Relaxed point defects in Bi2InNbO7 (Imma)

Each is one defect in a periodic cell, named by the atoms that it adds and removes. Nearby atoms may have rearranged, and its site needn't be the most stable one. Unless it was free, the lattice is the bulk crystal's, which may come from another functional.

Nb in place of one O atom (Bi16In8Nb9O55, charge +1), loosely relaxed in r2SCAN:
88
Lattice="7.4786 7.5782 0 7.4786 -7.5782 0 0 0 -10.6818" pbc="T T T"
Nb 11.356 -0.028 -10.676
Bi 7.473 -3.453 -10.381
O 3.841 1.964 -10.408
O 11.118 1.965 -10.425
Bi 7.472 4.076 -10.3
O 9.764 -3.153 -9.638
O 5.187 -3.133 -9.648
O 5.235 4.227 -9.506
O 9.721 4.228 -9.505
O 2.263 -0.274 -9.276
O 12.72 -0.256 -9.27
O 5.067 -0.116 -9.27
O 9.922 -0.127 -9.254
O 7.477 -1.789 -8.96
O 7.468 1.724 -9.006
O 7.473 5.791 -8.746
Bi 5.387 -5.381 -8.203
Bi 9.541 -5.399 -8.196
Nb 7.45 -7.377 -8.002
Bi 9.441 1.649 -8.002
Bi 5.493 1.664 -8.008
In 2.086 -2.025 -7.927
In 12.858 -2.024 -7.934
In 5.624 -1.799 -7.947
In 9.327 -1.811 -7.941
O 6.081 -3.689 -6.984
O 8.897 -3.699 -6.966
O 3.845 -1.855 -6.837
O 11.107 -1.849 -6.837
O 5.932 -0.028 -6.689
O 8.946 -0.041 -6.724
O 6.018 3.959 -6.685
O 8.958 3.951 -6.67
O 1.38 -0.49 -6.612
O 13.538 -0.489 -6.584
O 3.45 1.612 -6.564
O 11.48 1.613 -6.571
O 7.471 -5.856 -6.104
O 7.477 1.885 -5.635
Nb 7.464 -3.93 -5.524
O 7.471 -1.964 -5.356
Nb 7.472 3.781 -5.448
Bi 3.701 -0.145 -5.327
Bi 11.4 -0.147 -5.328
Nb 7.487 -0.042 -5.224
Bi 3.701 3.585 -5.148
Bi 11.187 3.578 -5.135
Nb 7.51 7.542 -5.098
O 7.49 5.626 -4.532
O 5.969 -4.096 -4.257
O 8.994 -4.098 -4.27
O 6.008 0.101 -3.959
O 1.535 0.297 -3.984
O 13.453 0.298 -3.992
O 9.013 3.549 -3.995
O 5.977 3.554 -3.986
O 8.914 0.101 -3.934
O 3.719 -2.154 -3.83
O 11.241 -2.157 -3.824
O 3.779 1.922 -3.655
O 11.184 1.901 -3.651
In 5.602 -5.565 -2.709
In 9.361 -5.558 -2.711
In 5.635 1.852 -2.657
Bi 5.68 5.379 -2.682
Bi 9.283 5.392 -2.685
In 9.329 1.849 -2.645
Bi 5.474 -1.83 -2.477
Bi 9.491 -1.809 -2.471
O 7.483 -5.443 -1.736
O 7.479 1.822 -1.647
O 5.093 -3.887 -1.516
O 9.868 -3.883 -1.518
O 5.29 3.619 -1.425
O 9.668 3.626 -1.43
O 5.291 0.173 -1.269
O 9.69 0.175 -1.269
O 7.48 -1.927 -1.181
O 2.206 0.52 -1.221
O 12.775 0.512 -1.211
O 7.479 5.603 -1.108
O 3.623 -1.773 -0.945
O 11.34 -1.774 -0.928
Bi 7.479 -7.24 -0.429
Bi 7.452 0.207 -0.14
Nb 3.776 3.811 -0.132
Nb 11.172 3.816 -0.133
Nb 3.602 -0.029 0.001

Nb in place of one O atom (Bi16In8Nb9O55, charge +5), loosely relaxed in r2SCAN:
88
Lattice="7.4786 7.5782 0 7.4786 -7.5782 0 0 0 -10.6818" pbc="T T T"
Bi 7.259 3.77 -10.669
Bi 7.313 -3.69 -10.514
Bi 14.791 -0.107 -10.506
O 3.704 1.894 -10.548
O 5.251 -0.103 -9.454
O 5.268 3.955 -9.48
O 5.256 -3.479 -9.353
O 9.914 -3.476 -9.406
O 2.417 -0.312 -9.432
O 12.735 -0.305 -9.354
O 9.93 -0.056 -9.273
O 9.927 3.864 -9.272
O 7.465 1.866 -9.097
O 7.336 -5.698 -8.969
O 7.446 -1.842 -8.995
O 7.449 5.639 -9.001
Bi 1.945 1.887 -8.171
Bi 12.828 1.889 -8.205
In 1.87 -1.877 -8.119
In 9.344 -1.902 -8.12
In 5.533 -1.763 -8.087
In 5.53 5.564 -8.082
Bi 5.578 1.824 -7.949
Bi 9.175 1.871 -7.826
O 8.777 -3.829 -6.964
O 3.718 -1.896 -7.03
O 11.187 -1.881 -7.025
O 1.293 0.017 -6.96
O 5.973 -0.122 -6.775
O 8.948 -0.32 -6.706
O 5.975 3.97 -6.741
O 8.944 4.135 -6.694
O 5.956 -4.265 -6.489
O 13.44 0.469 -6.487
O 3.614 1.875 -6.54
O 11.191 1.88 -6.247
O 7.529 1.898 -6.146
Bi 10.804 -0.341 -5.458
Bi 10.806 4.129 -5.471
Nb 7.659 -3.81 -5.425
Nb 0.173 0.012 -5.421
Nb 7.373 3.795 -5.368
Nb 7.375 -0.006 -5.346
Bi 3.804 0.167 -5.075
Bi 3.841 3.637 -5.104
O 7.234 -1.955 -5.009
Nb 12.903 1.898 -5.024
O 7.293 5.75 -4.909
O 9.086 -4.135 -4.2
O 1.602 0.43 -4.226
O 8.891 0.285 -4.116
O 5.997 0.369 -4.074
O 6.002 3.426 -4.071
O 8.905 3.531 -4.094
O 6.228 -4.22 -3.906
O 13.696 0.433 -3.907
O 3.777 -1.886 -3.814
O 11.268 -1.945 -3.822
O 3.79 1.904 -3.598
O 11.501 1.9 -3.522
Bi 5.766 -2.023 -2.723
In 9.36 1.895 -2.746
Bi 5.774 5.787 -2.721
In 9.242 -5.67 -2.624
In 5.653 1.898 -2.552
Bi 1.993 -2 -2.438
Bi 9.49 -1.869 -2.425
In 5.622 -5.688 -2.109
O 9.853 -3.946 -1.551
O 2.387 0.164 -1.579
O 7.493 1.885 -1.571
O 9.863 0.275 -1.457
O 5.371 -0.001 -1.39
O 9.857 3.515 -1.45
O 5.372 3.779 -1.392
O 7.543 -5.677 -1.349
O 5.435 -3.697 -1.287
O 12.905 -0.097 -1.288
O 7.546 -1.897 -1.211
O 7.542 5.666 -1.201
O 3.557 -1.947 -0.743
O 11.029 -1.855 -0.738
Nb 3.701 -0.023 -0.156
Nb 11.205 -3.781 -0.115
Bi 7.27 0.029 -0.018
Nb 11.162 -0.018 -0.035
O 11.684 1.897 -0.036
Nb 11.163 3.798 -0.015

Nb in place of one O atom (Bi16In8Nb9O55, charge +7), loosely relaxed in r2SCAN:
88
Lattice="7.4786 7.5782 0 7.4786 -7.5782 0 0 0 -10.6818" pbc="T T T"
Bi 7.296 0.041 -10.67
O 11.642 1.894 -10.629
Bi 7.301 3.742 -10.649
Bi 7.346 -3.691 -10.537
Bi 14.811 -0.109 -10.523
O 9.902 -3.468 -9.438
O 2.398 -0.293 -9.44
O 5.213 0.012 -9.439
O 5.23 3.769 -9.437
O 5.247 -3.487 -9.316
O 12.723 -0.327 -9.33
O 9.915 -0.109 -9.293
O 9.905 3.934 -9.297
O 7.503 1.87 -9.091
O 7.305 -5.696 -9.023
O 7.418 -1.797 -9.046
O 7.415 5.592 -9.035
Bi 12.849 1.897 -8.224
In 9.294 -1.914 -8.12
In 5.494 -1.709 -8.143
Bi 1.906 1.887 -8.141
In 5.487 5.487 -8.138
In 9.296 5.718 -8.117
Bi 5.598 1.882 -7.982
Bi 9.234 1.852 -7.854
O 8.674 -3.799 -6.967
O 11.152 -1.979 -7.039
O 3.68 -1.803 -7.042
O 1.184 0.026 -6.961
O 8.98 -0.306 -6.711
O 6.053 -0.246 -6.714
O 6.029 4.022 -6.701
O 8.958 4.151 -6.683
O 3.571 1.878 -6.61
O 6.024 -4.353 -6.411
O 13.489 0.556 -6.398
O 7.586 1.899 -6.168
O 11.159 1.893 -6.226
Bi 3.317 -3.352 -5.498
Bi 10.81 -0.434 -5.489
Nb 7.641 -3.656 -5.363
Nb 0.152 -0.134 -5.354
Nb 7.387 0.082 -5.337
Nb 7.388 3.72 -5.338
Bi 3.82 0.171 -5.097
Bi 3.835 3.616 -5.11
Nb 12.726 1.903 -5.005
O 7.455 -1.883 -4.858
O 7.424 5.68 -4.818
O 9.07 -4.236 -4.275
O 1.601 0.437 -4.278
O 8.979 0.269 -4.113
O 8.969 3.51 -4.104
O 6.324 -4.34 -3.952
O 6.039 0.396 -4.05
O 6.031 3.408 -4.044
O 11.167 -2.007 -3.9
O 3.683 -1.807 -3.888
O 13.837 0.601 -3.947
O 3.785 1.895 -3.565
O 11.504 1.888 -3.476
In 9.34 1.889 -2.72
In 9.271 -5.685 -2.612
Bi 5.674 -1.933 -2.58
Bi 5.667 5.704 -2.565
Bi 9.439 -1.771 -2.466
In 5.628 1.895 -2.503
Bi 9.432 5.542 -2.461
In 5.715 -5.676 -2.103
O 9.78 -3.886 -1.564
O 2.31 0.094 -1.577
O 7.484 1.892 -1.553
O 5.376 -0.02 -1.387
O 9.847 0.268 -1.423
O 9.856 3.507 -1.424
O 5.385 3.799 -1.377
O 7.613 -5.674 -1.302
O 5.461 -3.745 -1.264
O 7.497 -1.87 -1.256
O 12.933 -0.027 -1.273
O 7.487 5.647 -1.241
O 3.664 -1.946 -0.822
O 11.167 -1.847 -0.844
Nb 11.144 -3.77 -0.169
Nb 3.658 -0.024 -0.174
O 3.742 1.895 -0.163
Nb 11.181 -0.015 -0.019
Nb 11.169 3.803 -0.005

Nb in place of one O atom (Bi16In8Nb9O55, charge -1), loosely relaxed in r2SCAN:
88
Lattice="7.4786 7.5782 0 7.4786 -7.5782 0 0 0 -10.6818" pbc="T T T"
Nb 3.754 0.073 -10.679
Bi 7.768 -3.766 -10.536
Bi 7.398 7.464 -10.388
O 3.836 1.933 -10.209
O 9.72 -3.442 -9.495
O 5.288 -0.4 -9.527
O 12.781 -0.216 -9.454
O 9.715 4.024 -9.461
O 2.378 -0.35 -9.434
O 5.04 -3.5 -9.307
O 9.975 -0.142 -9.31
O 7.424 1.792 -9.296
O 5.043 4.351 -9.3
O 7.271 -5.592 -9.031
O 7.462 -2.026 -8.951
O 7.478 5.888 -8.812
Bi 12.735 1.933 -8.336
In 1.935 -1.905 -8.062
In 9.39 -1.91 -8.057
In 5.621 -1.859 -8.018
In 13.105 -1.665 -7.861
Bi 9.102 1.717 -7.849
Bi 5.624 2.032 -7.837
Bi 9.164 -5.673 -7.683
O 3.81 -2.055 -6.999
O 11.224 -1.671 -6.983
O 8.631 -0.238 -6.926
O 5.733 -0.075 -6.788
O 5.964 4.075 -6.774
O 9.005 -3.57 -6.721
O 1.685 -0.238 -6.69
O 8.967 4.065 -6.714
O 13.562 0.274 -6.645
O 5.877 -4.421 -6.525
O 3.803 1.966 -6.469
O 11.014 1.782 -6.396
O 7.354 1.946 -6.344
Bi 10.77 3.972 -5.466
Nb 7.776 -7.156 -5.422
Nb 7.662 -4.297 -5.442
Nb 7.3 -0.118 -5.402
Nb 7.371 3.932 -5.38
Bi 3.821 0.055 -5.257
Bi 10.785 -0.492 -5.198
Nb 12.705 1.626 -5.176
O 7.151 -1.987 -5.103
Bi 3.726 3.669 -5.05
O 7.355 5.772 -4.988
O 5.802 0.326 -4.169
O 8.495 0.525 -4.096
O 6.031 3.417 -4.092
O 8.908 3.505 -4.15
O 6.189 -4.354 -3.965
O 9.07 -3.85 -3.976
O 3.844 -1.981 -3.871
O 1.641 0.121 -3.934
O 13.763 0.383 -3.913
O 3.713 1.976 -3.65
O 11.567 -1.961 -3.635
O 11.399 1.866 -3.565
Bi 5.843 -2.264 -2.959
In 9.362 1.931 -2.76
Bi 6.034 5.951 -2.836
In 9.239 -5.646 -2.697
In 5.633 1.871 -2.653
Bi 9.524 -2.059 -2.476
Bi 2.081 -1.654 -2.489
In 5.638 -5.694 -2.209
O 7.509 1.888 -1.614
O 5.184 -3.769 -1.508
O 2.495 0.302 -1.49
O 9.861 0.286 -1.496
O 7.559 -5.662 -1.438
O 9.781 -3.984 -1.383
O 12.883 -0.06 -1.39
O 7.58 -1.985 -1.321
O 5.366 0.202 -1.346
O 9.634 3.524 -1.349
O 5.348 3.584 -1.314
O 7.687 5.723 -1.085
O 3.622 -1.867 -0.769
O 11.075 -1.882 -0.723
Bi 7.659 3.641 -0.162
Nb 3.709 -3.684 -0.07
Bi 7.2 -0.02 -0.114
Nb 11.162 -0.029 -0.122
O 11.583 1.929 -0.025
Nb 3.924 3.829 -0.002

Nb in place of one O atom (Bi16In8Nb9O55, charge -3, atomic moments summing to 1.8 μB), loosely relaxed in r2SCAN:
88
Lattice="7.4786 7.5782 0 7.4786 -7.5782 0 0 0 -10.6818" pbc="T T T"
Bi 7.475 -3.719 -10.496
Bi 7.527 3.835 -10.519
O 11.16 1.918 -10.184
O 3.864 1.869 -10.113
O 4.521 -2.629 -9.553
O 2.416 -0.609 -9.408
O 9.847 -0.188 -9.361
O 5.304 -0.088 -9.354
O 5.525 3.832 -9.446
O 9.582 3.874 -9.415
O 12.682 -0.554 -9.296
O 10.59 -2.964 -9.213
O 7.445 -1.916 -9.059
O 7.51 1.842 -9.111
O 7.471 5.561 -8.831
Bi 8.867 -5.464 -8.48
Bi 5.883 -5.164 -8.409
Nb 14.57 -0.169 -8.212
Bi 5.436 1.809 -8.174
Bi 9.565 1.805 -8.244
In 12.541 -2.284 -8.053
In 5.609 -1.775 -7.962
In 9.281 -1.769 -8.016
In 9.521 5.445 -7.991
O 3.747 -1.827 -6.874
O 11.018 -1.744 -6.779
O 8.66 -0.088 -6.803
O 5.953 -3.485 -6.663
O 8.711 -3.32 -6.712
O 1.098 -0.533 -6.736
O 11.305 1.786 -6.69
O 8.805 3.865 -6.716
O 13.429 -0.411 -6.583
O 5.886 -0.136 -6.609
O 3.719 1.839 -6.625
O 5.867 4.012 -6.56
O 7.531 -5.698 -5.553
Bi 3.989 -3.906 -5.354
Bi 3.893 -0.006 -5.389
Bi 11.462 0.008 -5.383
Nb 7.463 3.813 -5.371
Nb 7.56 -3.772 -5.31
Nb 7.504 -0.03 -5.286
O 7.304 1.891 -5.334
Bi 3.809 3.659 -5.226
Nb 0.076 -0.01 -5.119
O 7.318 -1.873 -4.634
O 7.449 5.628 -4.536
O 5.895 -4.006 -4.088
O 9.017 -3.911 -4.011
O 3.747 -2.03 -3.989
O 5.823 0.105 -3.969
O 8.954 0.112 -3.958
O 13.423 0.212 -3.989
O 11.348 -1.946 -3.912
O 1.52 0.209 -3.916
O 5.859 3.622 -3.939
O 8.865 3.559 -3.934
O 3.785 1.939 -3.706
O 11.206 1.947 -3.724
In 5.574 -5.639 -2.72
In 9.421 -5.575 -2.733
Bi 5.612 -1.849 -2.721
In 5.657 1.843 -2.686
In 9.36 1.863 -2.715
Bi 9.368 5.427 -2.73
Bi 9.516 -1.73 -2.562
Bi 5.657 5.456 -2.638
O 7.513 -5.557 -1.852
O 7.516 1.769 -1.673
O 7.555 -1.631 -1.495
O 5.102 -4.056 -1.379
O 9.93 -4.005 -1.36
O 9.967 0.228 -1.438
O 9.677 3.595 -1.409
O 5.348 0.159 -1.28
O 5.338 3.553 -1.346
O 2.404 0.566 -1.221
O 7.57 5.637 -1.198
O 3.577 -1.838 -1.117
O 12.878 0.478 -1.128
O 11.399 -1.858 -0.874
Bi 7.602 -7.299 -0.467
Nb 3.708 -3.749 -0.134
Bi 7.322 0.081 -0.112
Nb 3.821 3.712 -0.064
Nb 3.706 -0.168 -0.008
Nb 11.344 -0.061 -0.007

Nb in place of one O atom (Bi16In8Nb9O55, charge +2, atomic moments summing to 0.9 μB), loosely relaxed in r2SCAN:
88
Lattice="7.4786 7.5782 0 7.4786 -7.5782 0 0 0 -10.6818" pbc="T T T"
Nb 11.313 0.003 -10.671
Bi 7.767 -3.587 -10.599
Bi 7.242 0.052 -10.568
O 3.751 1.902 -10.602
Bi 7.616 3.785 -10.648
O 11.114 1.966 -10.437
O 4.658 -2.72 -9.564
O 9.682 -3.296 -9.52
O 9.531 4.031 -9.492
O 5.053 4.073 -9.387
O 2.488 -0.405 -9.253
O 9.877 -0.193 -9.322
O 12.748 -0.184 -9.281
O 5.267 0.061 -9.334
O 7.432 -1.804 -9.022
O 7.458 1.859 -8.996
O 7.47 5.922 -8.725
Bi 5.493 -5.301 -8.283
Bi 2.197 2.187 -8.171
Bi 9.464 1.722 -8.079
Nb 7.414 -7.382 -7.965
In 12.878 -1.999 -8.01
In 5.602 -1.753 -7.945
In 9.282 -1.828 -7.933
Bi 5.528 1.807 -7.916
In 9.524 5.467 -7.947
O 6.212 -3.632 -7.021
O 11.123 -1.75 -6.921
O 9.09 -3.726 -6.841
O 3.806 -1.868 -6.829
O 8.819 -0.002 -6.8
O 11.54 1.657 -6.746
O 9.047 3.814 -6.65
O 6.099 4.076 -6.704
O 1.336 -0.481 -6.625
O 13.529 -0.444 -6.577
O 5.814 -0.049 -6.638
O 3.44 1.65 -6.426
O 7.502 -5.858 -6.065
O 7.332 1.885 -5.667
Nb 7.443 -3.956 -5.486
Bi 11.547 -0.104 -5.444
Nb 7.456 3.771 -5.424
O 7.519 -1.965 -5.329
Bi 3.873 -0.182 -5.333
Nb 7.501 -0.048 -5.273
Bi 10.985 -3.991 -5.171
Bi 11.071 3.571 -5.171
Nb 0.113 -0.024 -5.039
O 7.515 5.648 -4.569
O 6.099 -4.111 -4.151
O 8.997 -4.111 -4.207
O 5.939 0.055 -3.968
O 13.464 0.286 -4.018
O 9.084 3.561 -4.026
O 3.774 -2.198 -3.857
O 8.774 0.172 -3.874
O 1.528 0.309 -3.883
O 6.19 3.537 -3.874
O 11.265 -2.053 -3.838
O 11.183 1.929 -3.659
O 3.787 2.02 -3.572
In 5.562 -5.632 -2.672
Bi 5.688 5.412 -2.74
Bi 9.339 5.504 -2.705
In 9.392 -5.555 -2.611
In 5.67 1.809 -2.65
In 9.303 1.899 -2.63
Bi 5.545 -1.893 -2.544
Bi 9.513 -1.663 -2.51
O 7.468 -5.597 -1.721
O 9.924 0.236 -1.455
O 7.467 1.923 -1.506
O 5.182 3.635 -1.477
O 5.108 -3.956 -1.411
O 9.507 3.68 -1.359
O 9.577 -3.858 -1.314
O 5.34 0.061 -1.291
O 7.523 -1.884 -1.164
O 2.149 0.367 -1.218
O 12.86 0.351 -1.241
O 3.569 -1.816 -1.115
O 7.511 5.699 -1.144
O 11.253 -1.825 -0.799
Bi 7.429 -7.365 -0.39
Nb 3.677 -3.694 -0.122
Nb 3.805 3.802 -0.125
Nb 3.629 -0.084 -0.047

Nb in place of one O atom (Bi16In8Nb9O55, charge +6, atomic moments summing to 0.7 μB), loosely relaxed in r2SCAN:
88
Lattice="7.4786 7.5782 0 7.4786 -7.5782 0 0 0 -10.6818" pbc="T T T"
Bi 7.271 3.765 -10.664
O 3.694 1.894 -10.56
Bi 7.315 -3.686 -10.51
Bi 14.794 -0.11 -10.504
O 5.247 -0.076 -9.465
O 5.264 3.927 -9.485
O 9.894 -3.488 -9.407
O 2.403 -0.302 -9.431
O 5.256 -3.484 -9.341
O 12.737 -0.301 -9.344
O 9.929 -0.04 -9.271
O 9.924 3.85 -9.269
O 7.476 1.864 -9.096
O 7.335 -5.698 -8.967
O 7.441 -1.829 -9.01
O 7.447 5.625 -9.013
Bi 1.942 1.889 -8.174
Bi 12.842 1.886 -8.213
In 1.867 -1.881 -8.125
In 9.337 -1.899 -8.128
In 5.525 -1.74 -8.107
In 5.524 5.544 -8.1
Bi 5.573 1.826 -7.975
Bi 9.207 1.865 -7.864
O 8.752 -3.814 -6.956
O 3.717 -1.882 -7.037
O 11.184 -1.895 -7.038
O 1.265 0.007 -6.955
O 5.978 -0.122 -6.773
O 8.949 -0.327 -6.706
O 5.986 3.979 -6.733
O 8.947 4.147 -6.69
O 3.607 1.876 -6.559
O 5.994 -4.315 -6.453
O 13.471 0.505 -6.45
O 7.553 1.9 -6.166
O 11.185 1.876 -6.226
Bi 10.792 -0.371 -5.465
Bi 10.796 4.154 -5.474
Nb 7.648 -3.725 -5.414
Nb 0.165 -0.069 -5.406
Nb 7.381 0.052 -5.352
Nb 7.381 3.75 -5.373
Bi 3.805 0.17 -5.091
Bi 3.84 3.632 -5.114
O 7.286 -1.918 -4.996
Nb 12.837 1.892 -4.997
O 7.353 5.715 -4.887
O 9.067 -4.138 -4.214
O 1.579 0.443 -4.244
O 8.9 0.295 -4.119
O 5.996 0.378 -4.083
O 6.007 3.419 -4.077
O 8.918 3.517 -4.099
O 6.277 -4.276 -3.918
O 13.741 0.48 -3.915
O 11.26 -1.958 -3.828
O 3.766 -1.873 -3.824
O 3.78 1.904 -3.604
O 11.5 1.898 -3.502
Bi 5.753 -1.981 -2.686
In 9.343 1.895 -2.733
Bi 5.763 5.745 -2.683
In 9.237 -5.669 -2.629
In 5.635 1.899 -2.551
Bi 1.993 -2.006 -2.436
Bi 9.49 -1.862 -2.424
In 5.639 -5.688 -2.086
O 9.857 -3.942 -1.564
O 2.387 0.16 -1.591
O 7.472 1.885 -1.569
O 5.362 -0.021 -1.403
O 9.859 0.284 -1.444
O 9.853 3.506 -1.437
O 5.364 3.799 -1.402
O 7.557 -5.677 -1.332
O 5.43 -3.688 -1.292
O 12.9 -0.106 -1.292
O 7.542 -1.893 -1.216
O 7.539 5.66 -1.203
O 3.55 -1.949 -0.733
O 11.022 -1.853 -0.725
Nb 3.685 -0.023 -0.16
Nb 11.19 -3.782 -0.116
Bi 7.28 0.035 -0.019
Nb 11.166 -0.014 -0.035
O 11.709 1.897 -0.033
Nb 11.166 3.793 -0.014

Nb in place of one O atom (Bi16In8Nb9O55, charge -2, atomic moments summing to 0.9 μB), loosely relaxed in r2SCAN:
88
Lattice="7.4786 7.5782 0 7.4786 -7.5782 0 0 0 -10.6818" pbc="T T T"
Bi 7.519 3.781 -10.612
Bi 7.535 -3.759 -10.516
O 3.871 1.882 -10.119
O 11.14 1.914 -10.146
O 5.542 3.849 -9.463
O 4.514 -2.771 -9.434
O 2.527 -0.577 -9.378
O 9.818 -0.204 -9.364
O 5.342 -0.128 -9.381
O 9.522 3.901 -9.44
O 12.626 -0.589 -9.252
O 10.567 -2.997 -9.197
O 7.5 1.863 -9.199
O 7.442 -1.955 -9.078
O 7.496 5.721 -8.92
Bi 5.978 -5.194 -8.513
Bi 8.937 -5.517 -8.395
Bi 5.444 1.801 -8.195
Bi 9.571 1.814 -8.241
Nb 14.417 -0.204 -8.131
In 12.43 -2.341 -8.047
In 5.606 -1.77 -7.953
In 9.246 -1.789 -7.99
In 9.514 5.476 -8.011
O 3.726 -1.821 -6.853
O 8.728 -3.487 -6.8
O 8.645 -0.069 -6.827
O 10.958 -1.747 -6.742
O 1.011 -0.522 -6.729
O 11.316 1.834 -6.747
O 8.789 3.92 -6.727
O 5.964 -3.408 -6.606
O 5.897 -0.123 -6.611
O 3.731 1.859 -6.636
O 5.881 4.014 -6.587
O 13.381 -0.428 -6.513
O 7.448 -5.713 -5.557
Bi 4.028 -3.846 -5.4
Bi 3.924 0.008 -5.367
Bi 11.412 0.058 -5.363
Nb 7.461 3.822 -5.37
Nb 7.56 -3.785 -5.325
Nb 7.505 -0.025 -5.291
O 7.336 1.912 -5.335
Bi 3.814 3.652 -5.215
Nb 0.072 -0.008 -5.063
O 7.501 -1.875 -4.688
O 7.432 5.634 -4.493
O 5.943 -3.963 -4.039
O 9.045 -3.962 -4.049
O 3.781 -2.007 -3.986
O 5.864 0.073 -3.976
O 8.972 0.157 -3.966
O 5.852 3.63 -3.953
O 11.315 -1.89 -3.938
O 1.548 0.22 -3.924
O 13.415 0.193 -3.935
O 8.874 3.588 -3.94
O 3.813 1.918 -3.694
O 11.222 1.949 -3.723
In 5.573 -5.629 -2.706
In 9.441 -5.575 -2.726
Bi 5.581 -1.884 -2.653
In 5.694 1.841 -2.701
In 9.366 1.89 -2.725
Bi 9.384 5.431 -2.742
Bi 5.645 5.489 -2.686
Bi 9.465 -1.704 -2.623
O 7.523 -5.615 -1.839
O 7.532 1.816 -1.648
O 7.559 -1.724 -1.447
O 9.955 0.228 -1.445
O 5.327 3.553 -1.36
O 9.68 3.612 -1.409
O 5.115 -4.053 -1.345
O 9.883 -4.015 -1.322
O 5.369 0.171 -1.297
O 7.569 5.708 -1.278
O 2.36 0.541 -1.232
O 3.638 -1.842 -1.073
O 12.864 0.473 -1.098
O 11.376 -1.863 -0.87
Bi 7.575 -7.308 -0.455
Bi 7.338 0.052 -0.073
Nb 3.83 3.728 -0.085
Nb 11.175 3.812 -0.099
Nb 3.728 -0.113 -0.046
Nb 11.301 -0.078 -0.012

Nb in place of one Bi atom (Bi15In8Nb9O56, charge +2), loosely relaxed in r2SCAN:
88
Lattice="7.4786 7.5782 0 7.4786 -7.5782 0 0 0 -10.6818" pbc="T T T"
Nb 11.295 -3.685 -10.659
Nb 11.024 0.056 -10.621
Bi 7.379 -0.218 -10.507
Nb 14.282 -0.286 -10.409
O 11.002 1.864 -9.927
O 7.505 -6.245 -9.808
O 9.739 -3.802 -9.376
O 12.543 -0.575 -9.402
O 9.719 -0.541 -9.399
O 5.36 -0.034 -9.371
O 9.568 4.058 -9.365
O 2.514 -0.054 -9.264
O 7.616 1.998 -9.333
O 5.118 3.987 -9.284
O 7.332 -1.933 -9.084
O 4.837 -3.602 -9.029
O 7.351 6.007 -8.984
In 1.851 -1.786 -8.092
Bi 9.396 2.299 -8.051
Bi 9.211 -5.797 -8.037
In 9.226 -2.12 -8.046
In 5.527 -1.79 -8.004
Bi 5.74 1.893 -7.862
In 5.511 5.573 -7.877
Bi 5.663 -5.242 -7.82
O 3.67 -1.696 -7.005
O 3.63 1.807 -7.006
O 11.082 -1.946 -6.902
O 1.26 -0.177 -6.764
O 8.802 4.113 -6.846
O 8.931 -3.731 -6.652
O 6.141 -3.425 -6.71
O 8.62 -0.596 -6.718
O 13.308 -0.359 -6.561
O 5.808 -0.105 -6.61
O 11.429 1.992 -6.623
O 5.889 3.932 -6.573
O 7.484 1.898 -6.117
O 7.278 -5.667 -5.841
Bi 11 -3.838 -5.465
Bi 3.862 -0.069 -5.505
Bi 11.421 -0.133 -5.391
Nb 7.562 0.049 -5.356
Nb 14.874 0.052 -5.365
Nb 7.517 3.802 -5.358
Nb 7.457 -3.714 -5.186
Bi 11.23 3.644 -4.948
O 7.47 5.668 -4.776
O 7.331 -1.873 -4.607
O 9.081 3.434 -4.198
O 9.032 -3.946 -4.05
O 8.879 0.391 -4.067
O 5.978 -4.11 -3.986
O 11.428 -2.066 -4.004
O 13.303 0.146 -4.024
O 5.938 0.191 -3.993
O 1.289 0.243 -3.938
O 6.28 3.498 -3.854
O 3.706 -1.806 -3.843
O 3.815 2.022 -3.729
O 11.24 1.98 -3.543
Bi 5.721 -1.644 -2.771
Bi 5.728 5.391 -2.799
Bi 1.806 -1.529 -2.722
In 2.015 1.929 -2.715
In 9.308 1.917 -2.663
In 5.587 1.85 -2.607
In 13.132 1.757 -2.627
Bi 9.51 -1.941 -2.502
O 7.585 -5.571 -1.873
O 2.63 0.125 -1.615
O 7.481 1.974 -1.601
O 9.643 -3.916 -1.377
O 7.592 -1.996 -1.351
O 9.842 0.237 -1.442
O 5.231 3.666 -1.412
O 5.455 0.047 -1.321
O 9.695 3.52 -1.233
O 5.242 -4.257 -1.134
O 7.591 6.205 -1.064
O 12.816 0.302 -1.018
O 11.133 -1.9 -0.818
O 3.83 -1.917 -0.358
Bi 7.642 -4.059 -0.315
Bi 7.667 3.626 -0.163
Nb 3.786 -3.792 -0.033
Nb 3.804 0.047 -0.017
O 3.806 1.947 -0.033
